Relaxed structures from a DFT study of gaseous ReO3Br; name: bromotrioxorhenium

They can include metastable forms and fragments. An ion may have rearranged or come apart. Learned potentials proposed many of the starting structures.

The neutral form of ReO3Br (1 Br, 3 O and 1 Re atoms, singlet), relaxed in ωB97X-D3(BJ):
5
pbc="F F F"
Re 0.135 -0.013 -0.045
O 0.596 -1.632 0.051
O 0.24 0.517 -1.642
O 1.135 0.926 0.935
Br -2.106 0.203 0.702

The cation of ReO3Br (1 Br, 3 O and 1 Re atoms, charge +1, doublet), relaxed in ωB97X-D3(BJ):
5
pbc="F F F"
Re 0.093 -0.019 -0.006
O 0.579 -1.605 0.045
O 0.271 0.55 -1.741
O 1.118 0.904 0.919
Br -2.061 0.17 0.783

The anion of ReO3Br (1 Br, 3 O and 1 Re atoms, charge -1, doublet), relaxed in ωB97X-D3(BJ):
5
pbc="F F F"
Re 0.147 -0.108 -0.166
O 0.682 -1.723 0.063
O 0.28 0.521 -1.758
O 0.949 0.964 0.976
Br -2.057 0.346 0.885
